Relaxed structures from a DFT study of OH adsorbed on N-terminated ε-TaN(10-11)

They can include metastable forms and reference structures, such as a clean host or a free molecule. Learned potentials proposed many of the starting structures, and made any amorphous part.

A slab (HN48OTa48), relaxed in rev-vdW-DF2 with the first 56 atoms held:
98
Lattice="10.7408 0 0 0 10.4199 0 0 0 25" pbc="T T F"
N 3.712 1.023 6
N 9.083 3.628 6
N 3.712 6.233 6
N 9.083 8.838 6
Ta 5.541 0 6.553
Ta 0.17 2.605 6.553
Ta 5.541 5.21 6.553
Ta 0.17 7.815 6.553
Ta 2.224 0 6.961
N 7.594 0.559 6.961
Ta 7.594 2.605 6.961
N 2.224 3.164 6.961
Ta 2.224 5.21 6.961
N 7.594 5.769 6.961
Ta 7.594 7.815 6.961
N 2.224 8.374 6.961
Ta 9.648 0 7.369
Ta 4.277 2.605 7.369
Ta 9.648 5.21 7.369
Ta 4.277 7.815 7.369
N 0.735 1.023 7.922
N 6.106 3.628 7.922
N 0.735 6.233 7.922
N 6.106 8.838 7.922
N 5.292 1.023 8.447
N 10.662 3.628 8.447
N 5.292 6.233 8.447
N 10.662 8.838 8.447
Ta 7.12 0 9
Ta 1.75 2.605 9
Ta 7.12 5.21 9
Ta 1.75 7.815 9
Ta 3.803 0 9.408
N 9.174 0.559 9.408
Ta 9.174 2.605 9.408
N 3.803 3.164 9.408
Ta 3.803 5.21 9.408
N 9.174 5.769 9.408
Ta 9.174 7.815 9.408
N 3.803 8.374 9.408
Ta 0.486 0 9.816
Ta 5.857 2.605 9.816
Ta 0.486 5.21 9.816
Ta 5.857 7.815 9.816
N 2.315 1.023 10.369
N 7.685 3.628 10.369
N 2.315 6.233 10.369
N 7.685 8.838 10.369
N 6.872 1.023 10.894
N 1.501 3.628 10.894
N 6.872 6.233 10.894
N 1.501 8.838 10.894
Ta 8.7 0 11.447
Ta 3.33 2.605 11.447
Ta 8.7 5.21 11.447
Ta 3.33 7.815 11.447
Ta 0.021 2.588 11.848
Ta 5.392 10.405 11.849
N 0.012 0.548 11.853
N 5.378 3.154 11.855
Ta 5.387 5.196 11.856
N -0.001 5.759 11.86
Ta 0.02 7.799 11.857
N 5.387 8.366 11.861
Ta 2.067 0.005 12.262
Ta 7.436 2.601 12.265
Ta 2.049 5.207 12.276
Ta 7.44 7.813 12.272
N 3.907 1.021 12.791
N 9.282 3.623 12.8
N 3.893 6.235 12.802
N 9.269 8.84 12.789
N 8.414 1.003 13.315
N 3.04 3.607 13.342
N 3.054 8.829 13.316
N 8.406 6.192 13.417
Ta 4.973 2.618 13.937
Ta 10.33 5.177 13.933
Ta 4.977 7.843 13.933
Ta 10.339 10.418 13.928
Ta 6.809 5.179 14.248
Ta 1.529 7.83 14.244
Ta 6.877 0.014 14.273
N 1.637 0.578 14.316
Ta 1.5 2.58 14.268
N 7.005 3.178 14.323
N 1.606 5.808 14.34
N 6.994 8.423 14.314
Ta 3.732 0.034 14.596
Ta 9.107 2.584 14.594
Ta 3.719 5.25 14.598
Ta 9.049 7.891 14.626
N 0.044 8.784 15.135
N 5.373 0.979 15.162
N 0.003 3.536 15.167
N 5.358 6.196 15.163
O 9.666 6.241 15.743
H 10.347 6.337 16.435

A slab (HN48OTa48), relaxed in rev-vdW-DF2 with the first 56 atoms held:
98
Lattice="10.7408 0 0 0 10.4199 0 0 0 25" pbc="T T F"
N 3.712 1.023 6
N 9.083 3.628 6
N 3.712 6.233 6
N 9.083 8.838 6
Ta 5.541 0 6.553
Ta 0.17 2.605 6.553
Ta 5.541 5.21 6.553
Ta 0.17 7.815 6.553
Ta 2.224 0 6.961
N 7.594 0.559 6.961
Ta 7.594 2.605 6.961
N 2.224 3.164 6.961
Ta 2.224 5.21 6.961
N 7.594 5.769 6.961
Ta 7.594 7.815 6.961
N 2.224 8.374 6.961
Ta 9.648 0 7.369
Ta 4.277 2.605 7.369
Ta 9.648 5.21 7.369
Ta 4.277 7.815 7.369
N 0.735 1.023 7.922
N 6.106 3.628 7.922
N 0.735 6.233 7.922
N 6.106 8.838 7.922
N 5.292 1.023 8.447
N 10.662 3.628 8.447
N 5.292 6.233 8.447
N 10.662 8.838 8.447
Ta 7.12 0 9
Ta 1.75 2.605 9
Ta 7.12 5.21 9
Ta 1.75 7.815 9
Ta 3.803 0 9.408
N 9.174 0.559 9.408
Ta 9.174 2.605 9.408
N 3.803 3.164 9.408
Ta 3.803 5.21 9.408
N 9.174 5.769 9.408
Ta 9.174 7.815 9.408
N 3.803 8.374 9.408
Ta 0.486 0 9.816
Ta 5.857 2.605 9.816
Ta 0.486 5.21 9.816
Ta 5.857 7.815 9.816
N 2.315 1.023 10.369
N 7.685 3.628 10.369
N 2.315 6.233 10.369
N 7.685 8.838 10.369
N 6.872 1.023 10.894
N 1.501 3.628 10.894
N 6.872 6.233 10.894
N 1.501 8.838 10.894
Ta 8.7 0 11.447
Ta 3.33 2.605 11.447
Ta 8.7 5.21 11.447
Ta 3.33 7.815 11.447
Ta 0.01 2.602 11.842
Ta 5.395 5.186 11.849
N 5.384 8.371 11.839
N 0.014 0.561 11.859
N 5.38 3.148 11.86
N 0.012 5.77 11.859
Ta 0.026 7.809 11.863
Ta 5.379 10.414 11.856
Ta 2.069 0.001 12.269
Ta 7.432 2.597 12.266
Ta 2.066 5.214 12.274
Ta 7.442 7.813 12.264
N 3.885 1.028 12.807
N 9.267 3.633 12.795
N 3.91 6.222 12.786
N 9.275 8.84 12.796
N 8.406 0.997 13.338
N 3.04 3.609 13.333
N 8.415 6.209 13.34
N 3.072 8.791 13.331
Ta 10.344 0.043 13.939
Ta 4.965 2.599 13.94
Ta 10.355 5.249 13.94
Ta 5.017 7.811 13.896
N 1.591 0.651 14.261
Ta 1.474 2.634 14.254
N 6.992 3.175 14.323
Ta 6.869 5.189 14.263
N 1.65 5.829 14.341
N 7.02 8.411 14.321
Ta 6.835 10.419 14.262
Ta 1.517 7.841 14.357
Ta 9.093 2.646 14.593
Ta 3.746 5.23 14.59
Ta 9.11 7.853 14.593
Ta 3.696 10.356 14.657
N 5.384 6.191 15.148
N 5.339 0.946 15.167
N 10.727 3.605 15.162
N 10.697 8.846 15.188
O 2.596 9.132 15.947
H 1.833 9.552 16.396

A slab (HN48OTa48), relaxed in rev-vdW-DF2 with the first 56 atoms held:
98
Lattice="10.7408 0 0 0 10.4199 0 0 0 25" pbc="T T F"
N 3.712 1.023 6
N 9.083 3.628 6
N 3.712 6.233 6
N 9.083 8.838 6
Ta 5.541 0 6.553
Ta 0.17 2.605 6.553
Ta 5.541 5.21 6.553
Ta 0.17 7.815 6.553
Ta 2.224 0 6.961
N 7.594 0.559 6.961
Ta 7.594 2.605 6.961
N 2.224 3.164 6.961
Ta 2.224 5.21 6.961
N 7.594 5.769 6.961
Ta 7.594 7.815 6.961
N 2.224 8.374 6.961
Ta 9.648 0 7.369
Ta 4.277 2.605 7.369
Ta 9.648 5.21 7.369
Ta 4.277 7.815 7.369
N 0.735 1.023 7.922
N 6.106 3.628 7.922
N 0.735 6.233 7.922
N 6.106 8.838 7.922
N 5.292 1.023 8.447
N 10.662 3.628 8.447
N 5.292 6.233 8.447
N 10.662 8.838 8.447
Ta 7.12 0 9
Ta 1.75 2.605 9
Ta 7.12 5.21 9
Ta 1.75 7.815 9
Ta 3.803 0 9.408
N 9.174 0.559 9.408
Ta 9.174 2.605 9.408
N 3.803 3.164 9.408
Ta 3.803 5.21 9.408
N 9.174 5.769 9.408
Ta 9.174 7.815 9.408
N 3.803 8.374 9.408
Ta 0.486 0 9.816
Ta 5.857 2.605 9.816
Ta 0.486 5.21 9.816
Ta 5.857 7.815 9.816
N 2.315 1.023 10.369
N 7.685 3.628 10.369
N 2.315 6.233 10.369
N 7.685 8.838 10.369
N 6.872 1.023 10.894
N 1.501 3.628 10.894
N 6.872 6.233 10.894
N 1.501 8.838 10.894
Ta 8.7 0 11.447
Ta 3.33 2.605 11.447
Ta 8.7 5.21 11.447
Ta 3.33 7.815 11.447
Ta 0.024 2.582 11.849
N 0.014 5.766 11.839
Ta 5.38 10.417 11.842
N 0.009 0.543 11.86
N 5.382 3.165 11.859
Ta 5.397 5.204 11.863
Ta 0.009 7.809 11.856
N 5.384 8.376 11.859
Ta 7.437 2.609 12.274
Ta 2.072 5.208 12.264
Ta 7.44 7.816 12.27
Ta 2.062 10.411 12.266
N 3.897 1.028 12.795
N 9.281 3.617 12.786
N 3.905 6.235 12.796
N 9.256 8.842 12.807
N 8.411 1.004 13.333
N 3.045 3.604 13.34
N 8.442 6.186 13.332
N 3.036 8.812 13.338
Ta 4.985 2.644 13.94
Ta 10.387 5.207 13.896
Ta 4.974 7.859 13.939
Ta 10.336 10.414 13.94
Ta 6.845 0.029 14.254
N 1.622 0.57 14.322
Ta 1.498 2.584 14.263
N 7.021 3.224 14.341
N 1.65 5.806 14.321
Ta 1.464 7.814 14.262
N 6.961 8.466 14.261
Ta 6.886 5.236 14.357
Ta 3.722 0.041 14.593
Ta 9.116 2.625 14.59
Ta 3.739 5.248 14.593
Ta 9.066 7.752 14.657
N 0.013 3.588 15.148
N 5.356 1 15.162
N 5.326 6.242 15.188
N 10.709 8.762 15.167
O 7.966 6.528 15.948
H 7.201 6.945 16.395
